Relaxed structures from a DFT study of interstitial H in amorphous In-Zn oxide (In:Zn = 1:3)

They can include metastable forms and reference structures, such as a clean host or a free molecule. Learned potentials proposed many of the starting structures, and made any amorphous part.

A periodic cell (HIn18O81Zn54, charge +1), relaxed in r2SCAN:
154
Lattice="12.3963 0 0 0 12.3963 0 0 0 12.3963" pbc="T T T"
In 10.273 6.785 0.039
Zn 5.486 2.09 0.127
O 10.467 2.133 0.115
O 2.495 4.522 0.13
O 1.785 7.248 0.206
O 11.154 8.702 0.174
Zn 5.096 11.41 0.226
O 1.554 1.544 0.303
Zn 7.286 4.449 0.393
O 9.036 5.232 0.644
Zn 0.674 5.661 0.986
Zn 3.332 8.195 0.979
Zn 8.781 2.108 1.122
Zn 12.251 2.127 1.138
O 1.244 10.227 1.083
O 4.569 0.717 1.239
O 5.654 3.77 1.282
O 4.642 6.651 1.269
Zn 12.226 11.519 1.324
Zn 6.637 9.019 1.364
O 6.513 11.013 1.542
In 3.754 4.697 1.717
O 8.616 8.699 1.68
In 8.603 10.939 1.688
Zn 2.72 1.012 1.797
O 11.983 3.933 1.83
O 11.332 6.698 2.036
Zn 10.663 8.853 2.119
O 8.791 0.54 2.24
O 10.646 10.812 2.291
In 10.117 4.708 2.371
O 12.123 0.724 2.544
Zn 5.895 0.217 2.625
O 1.891 5.446 2.618
O 8.537 3.353 2.7
O 3.318 8.46 2.897
Zn 1.938 9.912 2.897
O 6.904 5.996 3.133
O 2.224 2.405 3.201
O 2.237 11.884 3.242
Zn 0.867 3.908 3.319
In 5.133 7.148 3.337
Zn 10.463 0.083 3.357
In 6.43 3.937 3.369
O 6.481 8.736 3.418
In 8.298 7.52 3.566
O 6.443 1.826 3.683
O 4.404 4.49 3.702
Zn 8.348 1.713 3.807
O 0.836 8.558 4.036
O 10.095 8.573 4.034
O 9.764 5.764 4.123
In 2.201 6.911 4.055
In 0.952 1.003 4.247
In 11.535 7.013 4.234
O 5.483 11.721 4.309
Zn 3.621 11.816 4.546
Zn 3.488 3.069 4.601
Zn 6.575 10.221 4.716
O 12.331 2.914 4.812
O 8.359 11.021 4.754
O 9.823 1.121 4.867
O 0.677 5.826 5.136
O 4.002 6.921 5.099
Zn 5.869 0.973 5.41
O 3.971 1.302 5.36
Zn 8.368 5.158 5.433
O 11.896 10.92 5.542
O 6.557 4.272 5.612
In 10.011 10.062 5.564
O 8.059 7.064 5.72
Zn 10.65 2.605 5.794
O 2.921 10.29 5.758
In 0.79 9.343 6.021
Zn 8.541 0.116 6.075
Zn 0.809 4.06 6.126
O 1.332 0.611 6.244
Zn 5.102 5.375 6.295
O 11.551 7.867 6.28
O 2.687 3.587 6.377
O 9.247 3.811 6.482
H 2.681 10.837 6.526
O 5.839 9.764 6.568
Zn 9.765 7.273 6.739
In 3.967 8.562 6.68
O 7.15 1.198 6.761
Zn 7.428 3.086 7.001
O 1.998 7.885 7.142
In 3.01 1.442 7.172
Zn 0.381 6.574 7.194
O 5.294 7.093 7.23
In 7.096 8.186 7.225
O 9.019 9.066 7.187
Zn 12.378 11.971 7.152
O 9.826 11.731 7.311
O 11.07 2.335 7.735
O 0.054 4.726 7.85
O 1.149 10.413 7.944
Zn 10.449 4.284 8.051
Zn 2.805 4.254 8.247
O 4.673 4.737 8.279
O 9.787 6.195 8.306
Zn 5.572 10.841 8.267
O 4.184 12.35 8.262
Zn 10.32 0.753 8.531
Zn 9.091 10.459 8.557
Zn 0.32 2.326 8.693
O 2.272 2.343 8.88
O 7.217 3.648 8.886
O 4.089 9.574 8.899
Zn 1.512 8.556 8.967
Zn 2.733 11.062 8.993
O 12.173 0.178 9.059
Zn 5.115 6.51 9.053
O 0.054 7.28 9.125
O 7.017 7.287 9.138
O 7.284 10.321 9.347
Zn 10.613 7.776 9.377
O 10.577 9.754 9.634
In 8.268 5.676 9.732
Zn 12.295 10.705 9.655
Zn 5.481 3.862 9.828
Zn 0.253 5.493 9.845
O 2.096 4.929 9.905
O 9.022 0.67 9.993
O 9.722 4.055 10.047
Zn 4.263 0.731 10.118
In 8.291 2.56 10.256
Zn 7.601 8.622 10.484
O 0.203 2.635 10.633
O 4.235 7.063 10.646
O 1.276 9.606 10.585
O 2.508 12.206 10.597
Zn 4.573 9.007 10.718
Zn 7.515 11.763 10.706
O 9.193 7.413 10.759
O 4.416 2.584 10.866
Zn 0.691 0.654 10.993
In 2.272 3.031 11.103
O 6.594 5.193 11.073
O 5.771 12.374 11.082
Zn 2.688 6.125 11.299
Zn 11.102 3.678 11.429
Zn 10.379 10.084 11.533
Zn 10.154 0.426 11.645
O 11.837 5.496 11.669
O 11.769 11.75 11.778
O 6.314 8.523 11.914
Zn 2.279 10.819 11.918
Zn 5.681 6.646 11.998
O 8.909 11.237 12.002
O 7.451 2.463 12.136
Zn 0.639 8.706 12.229
O 3.919 9.849 12.35

A periodic cell (HIn18O81Zn54, charge +1), relaxed in HSE06:
154
Lattice="12.3963 0 0 0 12.3963 0 0 0 12.3963" pbc="T T T"
In 10.291 6.773 0.027
Zn 5.476 2.123 0.134
O 10.473 2.134 0.119
O 2.532 4.515 0.135
O 1.787 7.248 0.198
O 11.144 8.69 0.171
Zn 5.109 11.424 0.223
O 1.56 1.559 0.313
Zn 7.298 4.456 0.385
O 9.044 5.254 0.654
Zn 0.678 5.674 0.995
Zn 3.33 8.193 0.983
Zn 8.786 2.124 1.12
O 1.24 10.224 1.089
O 4.575 0.731 1.234
Zn 12.253 2.135 1.159
O 5.658 3.796 1.283
O 4.656 6.662 1.281
Zn 12.22 11.511 1.329
Zn 6.642 9.03 1.364
O 6.523 11.02 1.542
In 3.766 4.722 1.724
O 8.604 8.723 1.703
In 8.602 10.953 1.668
Zn 2.726 1.021 1.808
O 11.972 3.942 1.851
O 11.331 6.705 2.036
Zn 10.638 8.851 2.118
O 8.788 0.546 2.228
O 10.629 10.814 2.282
In 10.114 4.724 2.369
Zn 5.883 0.219 2.628
O 12.128 0.719 2.555
O 1.909 5.459 2.609
O 8.534 3.375 2.691
O 3.312 8.461 2.896
Zn 1.943 9.92 2.902
O 2.216 2.415 3.21
O 6.893 6.004 3.16
Zn 10.453 0.098 3.338
Zn 0.863 3.935 3.333
In 5.131 7.162 3.343
O 2.243 11.894 3.255
In 6.42 3.946 3.364
O 6.475 8.733 3.424
In 8.287 7.526 3.573
O 6.441 1.842 3.672
O 4.403 4.477 3.697
Zn 8.347 1.731 3.787
In 2.197 6.917 4.043
O 0.836 8.549 4.044
O 10.087 8.561 4.042
O 9.761 5.774 4.109
In 0.961 1.023 4.24
In 11.532 7.011 4.226
O 5.47 11.728 4.308
Zn 3.481 3.069 4.609
Zn 3.608 11.819 4.586
Zn 6.563 10.232 4.714
O 12.336 2.907 4.824
O 8.354 11.014 4.767
O 9.811 1.128 4.855
O 0.673 5.81 5.086
O 3.991 6.934 5.083
Zn 5.864 0.99 5.393
O 3.966 1.305 5.379
Zn 8.364 5.153 5.412
O 6.561 4.265 5.606
In 9.992 10.05 5.556
O 11.875 10.869 5.568
O 8.053 7.06 5.72
Zn 10.652 2.593 5.8
O 2.916 10.271 5.769
In 0.777 9.317 6.021
Zn 8.551 0.115 6.074
Zn 0.809 4.065 6.129
O 1.331 0.59 6.222
Zn 5.122 5.362 6.317
O 11.551 7.833 6.269
O 2.68 3.576 6.387
O 9.255 3.821 6.475
H 2.651 10.796 6.54
O 5.829 9.741 6.568
O 7.154 1.206 6.735
Zn 9.758 7.264 6.733
In 3.96 8.546 6.663
Zn 7.445 3.085 7.001
O 1.994 7.881 7.128
Zn 12.382 11.951 7.142
In 2.988 1.429 7.169
Zn 0.375 6.572 7.198
O 5.286 7.094 7.221
In 7.091 8.177 7.212
O 9.012 9.057 7.171
O 9.824 11.734 7.316
O 11.071 2.337 7.743
O 0.052 4.736 7.844
O 1.155 10.401 7.941
Zn 10.449 4.286 8.045
Zn 2.818 4.227 8.262
O 4.677 4.741 8.29
O 9.784 6.198 8.311
Zn 5.557 10.822 8.264
O 4.168 12.349 8.257
Zn 10.32 0.751 8.532
Zn 9.1 10.443 8.542
Zn 0.317 2.291 8.713
O 2.275 2.326 8.877
O 7.227 3.636 8.894
O 4.081 9.567 8.904
O 12.177 0.175 9.046
Zn 1.505 8.563 8.959
Zn 2.736 11.064 8.995
Zn 5.124 6.516 9.05
O 0.059 7.281 9.13
O 7.029 7.281 9.116
O 7.295 10.315 9.339
Zn 10.615 7.774 9.38
O 10.58 9.752 9.637
In 8.276 5.684 9.733
Zn 12.297 10.712 9.661
Zn 5.493 3.859 9.829
Zn 0.267 5.494 9.84
O 2.1 4.915 9.916
O 9.023 0.696 10.001
Zn 4.258 0.728 10.118
O 9.717 4.063 10.055
In 8.298 2.574 10.266
Zn 7.6 8.613 10.472
O 0.219 2.631 10.645
O 4.24 7.061 10.646
O 1.27 9.604 10.587
O 2.505 12.198 10.607
Zn 4.57 9.005 10.726
Zn 7.523 11.767 10.685
O 9.197 7.401 10.763
O 4.411 2.585 10.863
Zn 0.708 0.656 11.018
In 2.275 3.038 11.115
O 6.61 5.206 11.068
O 5.77 12.351 11.057
Zn 2.704 6.112 11.309
Zn 11.107 3.673 11.425
Zn 10.382 10.083 11.534
Zn 10.16 0.428 11.642
O 11.843 5.492 11.67
O 11.773 11.754 11.777
O 6.323 8.527 11.909
Zn 2.282 10.795 11.914
Zn 5.684 6.659 11.994
O 8.913 11.241 11.995
O 7.452 2.476 12.132
Zn 0.634 8.707 12.235
O 3.928 9.853 12.357

A periodic cell (In18O81Zn54), relaxed in r2SCAN:
153
Lattice="12.3963 0 0 0 12.3963 0 0 0 12.3963" pbc="T T T"
Zn 5.515 2.079 0.135
O 10.496 2.141 0.143
O 2.518 4.522 0.144
In 10.297 6.779 0.055
O 1.799 7.239 0.228
O 11.17 8.701 0.204
O 1.585 1.531 0.326
Zn 5.11 11.418 0.26
Zn 7.305 4.454 0.414
O 9.052 5.236 0.675
Zn 0.692 5.656 1.011
Zn 3.351 8.19 0.98
O 1.304 10.232 1.125
Zn 8.812 2.118 1.154
Zn 12.283 2.12 1.165
O 4.577 0.723 1.259
O 5.681 3.763 1.296
O 4.664 6.635 1.269
Zn 6.66 9.034 1.378
Zn 12.28 11.512 1.371
O 6.531 11.024 1.576
In 3.775 4.684 1.736
O 8.631 8.716 1.699
In 8.623 10.954 1.739
O 12.004 3.931 1.845
Zn 2.728 0.979 1.851
O 11.348 6.685 2.049
Zn 10.681 8.861 2.138
O 8.838 0.553 2.274
O 10.676 10.818 2.311
In 10.144 4.717 2.402
O 12.159 0.724 2.578
O 1.914 5.44 2.64
Zn 5.848 0.216 2.673
O 8.561 3.358 2.736
O 3.35 8.431 2.892
Zn 2.014 9.927 2.972
O 2.231 2.403 3.225
O 6.92 5.999 3.15
Zn 0.886 3.907 3.341
In 5.152 7.162 3.334
O 2.289 11.902 3.304
Zn 10.504 0.077 3.4
In 6.453 3.934 3.393
O 6.505 8.746 3.442
In 8.316 7.526 3.586
O 6.46 1.822 3.718
O 4.423 4.432 3.709
Zn 8.364 1.707 3.837
O 0.838 8.544 4.027
O 10.108 8.579 4.037
O 9.788 5.779 4.15
In 2.219 6.919 4.071
In 0.986 0.996 4.293
In 11.566 7.046 4.26
O 5.483 11.713 4.345
Zn 3.503 3.036 4.628
Zn 6.626 10.245 4.735
Zn 3.611 11.668 4.739
O 12.342 2.938 4.829
O 8.433 11.003 4.773
O 9.85 1.132 4.894
O 4.035 6.852 5.088
O 0.692 5.848 5.165
Zn 5.865 0.955 5.44
O 3.964 1.266 5.396
Zn 8.388 5.173 5.46
O 11.947 10.949 5.532
O 6.571 4.3 5.638
In 10.092 10.031 5.603
O 2.934 10.098 5.617
O 8.089 7.082 5.745
Zn 10.677 2.615 5.822
In 0.949 9.437 6.014
Zn 8.582 0.099 6.089
Zn 0.823 4.079 6.149
O 1.259 0.724 6.325
Zn 5.093 5.425 6.273
O 11.568 7.942 6.288
O 2.702 3.591 6.396
O 9.261 3.817 6.501
In 3.977 8.633 6.638
O 5.92 9.818 6.595
O 7.185 1.195 6.756
Zn 9.805 7.286 6.761
Zn 7.437 3.089 7.006
In 3.013 1.435 7.202
Zn 0.403 6.634 7.201
O 5.29 7.16 7.222
O 2.025 7.877 7.207
In 7.118 8.207 7.241
O 9.051 9.075 7.229
Zn 12.378 11.963 7.184
O 9.878 11.738 7.338
O 11.079 2.357 7.773
O 0.057 4.771 7.854
O 1.111 10.416 8.007
Zn 10.467 4.301 8.069
Zn 2.823 4.268 8.255
O 4.687 4.779 8.286
O 9.785 6.202 8.323
Zn 5.606 10.864 8.278
O 4.235 12.389 8.289
Zn 10.336 0.769 8.565
Zn 9.115 10.48 8.585
Zn 0.34 2.295 8.715
O 2.291 2.358 8.906
O 7.224 3.641 8.898
O 4.138 9.618 8.924
Zn 2.758 11.082 8.886
Zn 5.096 6.563 9.037
Zn 1.513 8.565 8.994
O 12.18 0.194 9.108
O 0.04 7.295 9.155
O 7.021 7.299 9.151
Zn 10.611 7.797 9.405
O 7.317 10.345 9.392
In 8.27 5.684 9.744
O 10.58 9.772 9.685
Zn 12.313 10.704 9.691
Zn 5.485 3.883 9.829
Zn 0.265 5.503 9.842
O 2.11 4.937 9.917
O 9.041 0.679 10.028
O 9.731 4.067 10.073
Zn 4.276 0.725 10.15
In 8.303 2.569 10.276
Zn 7.618 8.633 10.499
O 1.275 9.584 10.632
O 2.525 12.184 10.573
O 0.225 2.634 10.658
O 4.244 7.081 10.659
Zn 4.59 9.03 10.725
O 9.198 7.411 10.784
Zn 7.535 11.777 10.756
O 4.437 2.595 10.879
Zn 0.724 0.644 11.02
O 5.801 0.024 11.142
In 2.291 3.033 11.118
O 6.612 5.191 11.088
Zn 2.701 6.129 11.312
Zn 11.125 3.678 11.444
Zn 10.403 10.104 11.582
Zn 10.182 0.434 11.679
O 11.857 5.495 11.68
O 11.794 11.752 11.825
O 6.334 8.526 11.931
Zn 2.301 10.806 11.906
Zn 5.697 6.651 11.998
O 8.93 11.256 12.05
O 7.485 2.468 12.164
Zn 0.66 8.713 12.287
O 3.947 9.853 12.369

A periodic cell (HIn18O81Zn54, charge -1), relaxed in r2SCAN:
154
Lattice="12.3963 0 0 0 12.3963 0 0 0 12.3963" pbc="T T T"
O 2.582 4.529 0.132
In 10.169 6.795 0.128
O 1.756 7.3 0.072
Zn 5.553 1.997 0.187
O 11.192 8.722 0.167
O 10.43 2.119 0.26
O 1.557 1.502 0.385
Zn 7.278 4.45 0.449
Zn 5.218 11.303 0.522
O 9.122 5.036 0.587
Zn 7.212 8.843 0.812
Zn 0.657 5.73 0.945
Zn 3.306 8.191 0.869
O 1.218 10.29 1.082
Zn 12.255 2.067 1.221
Zn 8.693 2.169 1.185
O 4.643 6.696 1.217
O 4.636 0.671 1.412
O 5.688 3.715 1.367
Zn 12.189 11.572 1.376
O 8.783 8.056 1.487
O 6.566 10.435 1.632
In 3.811 4.728 1.762
Zn 2.758 1.007 1.866
O 12.059 3.875 1.851
O 11.398 6.582 1.992
Zn 10.582 8.959 2.026
In 8.43 11.188 2.037
O 7.888 0.732 2.243
O 10.472 10.931 2.277
In 10.192 4.632 2.356
O 1.918 5.519 2.556
O 12.129 0.688 2.664
Zn 5.918 0.648 2.847
O 8.545 3.381 2.781
O 3.336 8.568 2.761
Zn 1.993 10.007 2.905
O 6.807 6.05 2.984
In 5.191 7.463 3.211
O 2.3 2.437 3.258
Zn 0.962 3.972 3.315
O 2.3 11.951 3.28
In 6.414 4.058 3.498
In 8.325 7.358 3.552
O 4.364 4.433 3.766
Zn 10.801 12.16 3.825
Zn 8.349 1.789 3.916
O 0.789 8.617 3.896
O 10.051 8.574 3.859
O 6.698 8.659 3.939
In 2.209 7.016 3.965
O 6.417 2.057 4.122
O 9.79 5.711 4.086
In 11.525 7.038 4.136
In 1.041 1.085 4.311
O 5.528 11.862 4.37
O 8.494 11.101 4.644
Zn 3.65 11.687 4.662
O 9.904 1.179 4.823
Zn 3.517 3.01 4.768
Zn 6.628 10.364 4.773
O 0.063 3.047 4.874
O 4.021 7.045 4.919
O 0.69 5.967 5.074
O 11.714 10.992 5.171
Zn 8.451 5.101 5.493
In 9.989 9.855 5.532
O 3.82 1.235 5.626
O 2.845 10.181 5.558
Zn 5.758 1.005 5.719
O 6.537 4.454 5.713
O 8.214 6.984 5.74
Zn 10.781 2.63 5.821
In 0.824 9.504 5.842
Zn 8.668 0.167 6.066
Zn 0.988 4.26 6.114
Zn 4.723 5.384 6.092
O 11.43 7.953 6.13
O 1.031 0.687 6.316
O 2.945 4.214 6.261
O 9.282 3.742 6.503
In 3.892 8.694 6.582
O 5.857 9.82 6.599
O 7.279 1.209 6.815
Zn 9.784 7.284 6.884
Zn 7.358 3.146 7.002
In 6.969 8.062 6.98
Zn 12.079 11.914 7.046
Zn 0.329 6.707 7.123
O 5.09 7.109 7.15
O 1.921 7.987 7.087
O 8.895 9.096 7.156
O 9.963 11.786 7.325
In 2.883 0.763 7.436
O 0.2 10.127 7.74
O 11.102 2.338 7.782
O 0.044 4.84 7.766
H 2.197 11.478 7.9
Zn 10.497 4.267 8.065
Zn 2.912 4.12 8.239
Zn 5.67 10.862 8.291
O 4.7 0.138 8.428
O 4.716 4.705 8.439
O 9.826 6.153 8.375
Zn 9.113 10.49 8.51
Zn 10.352 0.803 8.661
Zn 0.372 2.252 8.697
O 2.3 2.286 8.74
Zn 1.282 8.71 8.793
O 7.238 3.642 8.919
O 7.035 7.19 8.926
O 4.161 9.64 8.943
Zn 5.076 6.519 8.974
O 0.009 7.301 9.146
O 12.193 0.212 9.175
Zn 2.79 10.962 9.308
O 7.355 10.398 9.396
Zn 10.602 7.753 9.523
Zn 12.122 10.721 9.604
In 8.248 5.606 9.709
Zn 0.259 5.488 9.8
O 10.416 9.747 9.781
Zn 5.494 3.85 9.942
O 2.068 4.823 9.89
O 9.039 0.615 10.085
O 9.758 3.988 10.052
Zn 7.638 8.577 10.174
Zn 4.467 0.699 10.252
In 8.306 2.522 10.253
O 1.314 9.788 10.443
O 4.201 7.058 10.599
O 0.225 2.616 10.679
Zn 4.594 9.004 10.705
O 2.623 12.3 10.74
O 9.125 7.344 10.772
Zn 7.524 11.715 10.849
Zn 0.676 0.629 11.03
O 4.426 2.557 10.972
In 2.29 2.999 11.149
O 6.623 5.183 11.115
Zn 2.675 6.077 11.233
O 5.867 0.014 11.43
Zn 11.099 3.683 11.492
O 6.346 8.451 11.604
O 11.814 5.519 11.652
Zn 10.296 10.15 11.667
Zn 10.1 0.434 11.78
Zn 5.628 6.618 11.929
O 11.719 11.77 11.859
O 7.453 2.496 12.112
Zn 0.666 8.816 12.107
Zn 2.351 10.957 12.067
O 3.947 9.873 12.345
O 8.847 11.272 12.261

A periodic cell (HIn18O81Zn54, charge -1), relaxed in HSE06:
154
Lattice="12.3963 0 0 0 12.3963 0 0 0 12.3963" pbc="T T T"
O 2.591 4.525 0.148
In 10.142 6.811 0.146
O 1.768 7.295 0.103
Zn 5.553 2.036 0.174
O 10.449 2.136 0.22
O 11.177 8.717 0.196
O 1.562 1.525 0.393
Zn 5.17 11.377 0.423
Zn 7.281 4.463 0.457
O 9.118 5.059 0.629
Zn 3.321 8.178 0.907
Zn 0.638 5.75 0.973
O 1.212 10.269 1.085
Zn 12.247 2.064 1.233
Zn 8.737 2.233 1.177
Zn 7.005 8.869 1.196
O 4.654 6.662 1.256
O 4.649 0.71 1.388
O 5.687 3.735 1.362
Zn 12.202 11.564 1.387
O 8.749 8.057 1.489
O 6.582 10.701 1.571
In 8.501 11.292 1.735
In 3.8 4.71 1.766
Zn 2.774 1.011 1.87
O 12.027 3.869 1.877
O 11.38 6.58 2.017
Zn 10.51 8.962 2.04
O 7.98 0.765 2.217
O 10.444 10.932 2.25
In 10.188 4.662 2.391
O 1.913 5.51 2.57
O 12.099 0.672 2.677
Zn 5.99 0.516 2.79
O 8.568 3.395 2.803
O 3.331 8.515 2.799
Zn 2 9.979 2.891
O 6.812 5.985 3.099
O 2.279 2.423 3.269
Zn 0.945 3.961 3.318
In 5.163 7.321 3.26
O 2.294 11.938 3.269
In 6.382 3.989 3.498
In 8.327 7.342 3.529
O 6.675 8.713 3.466
O 4.351 4.401 3.739
Zn 10.757 12.124 3.837
Zn 8.372 1.782 3.903
O 0.794 8.601 3.923
O 10.034 8.563 3.883
In 2.196 6.994 3.982
O 6.429 1.994 4.061
O 9.776 5.739 4.118
In 11.524 7.053 4.143
In 1.022 1.073 4.287
O 5.53 11.803 4.345
Zn 3.651 11.672 4.642
Zn 6.647 10.28 4.662
Zn 3.493 3.005 4.777
O 8.47 11.028 4.797
O 9.882 1.145 4.857
O 0.056 3.038 4.882
O 4.005 7.008 4.955
O 0.675 5.966 5.073
O 11.692 10.95 5.165
Zn 8.367 5.122 5.477
O 3.824 1.214 5.617
In 9.989 9.815 5.572
O 2.862 10.162 5.562
Zn 5.77 0.969 5.651
O 6.509 4.388 5.724
O 8.1 7.035 5.71
Zn 10.757 2.629 5.809
In 0.847 9.505 5.84
Zn 8.64 0.118 6.106
Zn 0.967 4.263 6.119
O 11.409 7.932 6.134
Zn 4.758 5.323 6.241
O 1.02 0.644 6.271
O 2.93 4.195 6.275
O 9.269 3.779 6.48
In 3.903 8.644 6.524
O 5.87 9.757 6.527
O 7.247 1.191 6.812
Zn 9.743 7.228 6.804
Zn 7.389 3.112 7.014
Zn 12.056 11.893 7.018
Zn 0.326 6.722 7.13
O 1.938 7.99 7.086
In 6.993 8.083 7.115
O 5.116 7.117 7.178
O 8.929 9.042 7.212
In 2.85 0.754 7.391
O 9.973 11.772 7.357
O 0.225 10.123 7.718
O 11.104 2.366 7.768
O 0.043 4.854 7.777
H 2.138 11.491 7.916
Zn 10.488 4.29 8.046
Zn 2.894 4.102 8.256
O 9.781 6.17 8.347
Zn 5.686 10.811 8.254
O 4.625 0.049 8.43
O 4.694 4.742 8.429
Zn 9.144 10.455 8.535
Zn 10.353 0.826 8.621
Zn 0.364 2.247 8.709
O 2.297 2.265 8.702
Zn 1.302 8.714 8.797
O 7.243 3.668 8.924
Zn 5.044 6.556 9.009
O 7.003 7.236 9.037
O 4.224 9.615 8.996
O 0.017 7.306 9.138
O 12.183 0.232 9.184
Zn 2.935 11.022 9.256
O 7.366 10.368 9.392
Zn 10.6 7.762 9.482
Zn 12.182 10.736 9.57
In 8.253 5.643 9.722
Zn 0.274 5.508 9.809
O 10.48 9.747 9.767
Zn 5.504 3.89 9.928
O 2.078 4.828 9.915
O 9.028 0.705 10.03
O 9.76 4.038 10.059
Zn 4.454 0.753 10.22
In 8.314 2.592 10.275
Zn 7.625 8.591 10.346
O 1.305 9.761 10.465
O 0.248 2.631 10.679
O 4.223 7.064 10.66
Zn 7.529 11.782 10.747
O 2.637 12.289 10.741
O 9.154 7.348 10.773
Zn 4.644 9.003 10.773
O 4.412 2.597 10.947
Zn 0.724 0.635 11.025
O 6.638 5.2 11.122
In 2.284 3.019 11.176
Zn 2.691 6.078 11.267
O 5.883 0.074 11.358
Zn 11.116 3.712 11.491
Zn 10.392 10.164 11.636
Zn 10.178 0.489 11.652
O 11.815 5.544 11.67
O 6.371 8.481 11.806
O 11.757 11.795 11.868
Zn 5.668 6.639 11.97
Zn 2.314 10.88 12
O 7.466 2.524 12.118
Zn 0.649 8.781 12.126
O 8.919 11.326 12.085
O 3.94 9.879 12.374

A periodic cell (HIn18O81Zn54, charge +1), relaxed in r2SCAN:
154
Lattice="12.3963 0 0 0 12.3963 0 0 0 12.3963" pbc="T T T"
Zn 5.498 2.057 0.134
O 10.424 2.09 0.248
O 2.571 4.526 0.178
In 10.128 6.791 0.154
O 1.772 7.246 0.22
O 11.128 8.71 0.217
O 1.569 1.478 0.363
Zn 7.255 4.45 0.405
Zn 5.196 11.283 0.425
O 9.112 5.005 0.575
Zn 7.147 8.772 0.845
Zn 3.341 8.201 0.934
Zn 0.647 5.688 1.015
O 1.215 10.246 1.104
Zn 12.242 2.027 1.201
Zn 8.694 2.187 1.152
O 4.674 6.694 1.235
O 4.667 0.668 1.322
O 5.68 3.731 1.356
Zn 12.176 11.508 1.352
O 8.745 8.03 1.53
O 6.56 10.447 1.543
Zn 2.796 0.952 1.8
In 3.819 4.741 1.787
O 12.055 3.834 1.868
In 8.445 11.167 1.851
O 11.398 6.559 2.034
Zn 10.54 8.93 2.07
O 7.946 0.699 2.184
O 10.45 10.901 2.294
In 10.196 4.638 2.372
O 12.113 0.617 2.649
O 1.918 5.46 2.648
Zn 5.98 0.614 2.734
O 8.581 3.362 2.777
O 3.361 8.517 2.85
Zn 1.985 9.943 2.899
O 6.838 6.026 3.047
O 2.324 2.386 3.198
Zn 0.972 3.873 3.307
In 5.215 7.417 3.263
O 2.344 11.896 3.271
In 6.459 4.027 3.474
In 8.353 7.343 3.608
O 4.404 4.444 3.792
Zn 10.779 12.099 3.842
Zn 8.41 1.73 3.854
O 10.107 8.543 3.918
O 6.725 8.649 3.913
O 6.486 2.022 4.041
O 0.854 8.564 4.004
O 9.846 5.691 4.145
In 2.253 6.94 4.058
In 1.084 1.002 4.209
In 11.58 7.022 4.186
O 5.617 11.808 4.246
Zn 3.763 11.63 4.591
Zn 3.579 2.982 4.655
O 9.898 1.109 4.844
Zn 6.712 10.343 4.75
O 8.559 11.067 4.753
O 0.075 2.838 4.865
O 4.074 6.969 5.008
O 0.699 5.893 5.196
O 11.822 11.008 5.348
O 3.973 1.203 5.451
Zn 8.513 5.1 5.538
Zn 5.892 0.921 5.577
In 10.053 9.842 5.581
O 6.621 4.404 5.707
O 2.866 10.311 5.701
Zn 10.742 2.575 5.794
O 8.242 6.987 5.795
In 0.893 9.455 5.958
Zn 8.68 0.12 6.125
Zn 0.853 4.11 6.143
Zn 5.074 5.506 6.182
O 11.509 8.036 6.226
H 1.875 11.925 6.194
O 1.401 0.39 6.296
O 2.695 3.512 6.42
O 9.305 3.696 6.531
In 3.934 8.745 6.639
O 5.889 9.883 6.591
O 7.253 1.134 6.865
Zn 9.839 7.272 6.913
Zn 7.402 3.072 6.989
In 7.055 8.161 7.04
O 1.983 7.942 7.139
Zn 0.383 6.653 7.178
O 5.191 7.212 7.193
O 8.98 9.078 7.222
Zn 12.1 11.902 7.208
In 3.105 1.491 7.284
O 10.012 11.756 7.372
O 11.171 2.277 7.727
O 0.079 4.769 7.839
O 0.977 10.447 7.935
Zn 10.511 4.225 8.085
O 4.224 0.004 8.347
Zn 2.771 4.287 8.289
O 4.635 4.769 8.27
Zn 5.588 10.881 8.282
O 9.877 6.125 8.392
Zn 9.119 10.493 8.561
Zn 10.323 0.829 8.67
Zn 0.329 2.307 8.812
O 2.258 2.352 8.941
O 7.17 3.631 8.873
O 7.066 7.181 8.947
O 4.037 9.645 8.862
Zn 2.668 11.107 8.881
Zn 5.108 6.544 8.988
Zn 1.498 8.589 8.954
O 0.047 7.297 9.113
O 12.162 0.194 9.158
O 7.311 10.381 9.339
Zn 10.64 7.752 9.526
In 8.27 5.613 9.715
O 10.528 9.751 9.715
Zn 12.255 10.703 9.72
Zn 5.428 3.871 9.82
Zn 0.208 5.516 9.882
O 9.713 3.948 10.032
O 2.037 4.904 9.958
O 8.996 0.631 10.051
In 8.216 2.519 10.23
Zn 7.62 8.578 10.204
Zn 4.256 0.653 10.251
O 4.167 7.07 10.57
O 1.234 9.585 10.601
O 2.469 12.173 10.575
O 0.173 2.631 10.748
Zn 4.524 9.027 10.653
O 9.145 7.371 10.769
Zn 7.482 11.714 10.79
O 4.406 2.559 10.895
Zn 0.681 0.633 11.05
O 6.581 5.174 11.064
In 2.26 3.032 11.179
O 5.757 12.319 11.242
Zn 2.673 6.112 11.319
Zn 11.021 3.695 11.527
O 6.304 8.455 11.595
Zn 10.325 10.114 11.607
Zn 10.104 0.433 11.716
O 11.77 5.523 11.69
O 11.716 11.751 11.834
Zn 5.605 6.622 11.907
Zn 2.277 10.788 11.904
O 7.412 2.473 12.103
O 8.858 11.25 12.136
Zn 0.611 8.696 12.262
O 3.918 9.837 12.328
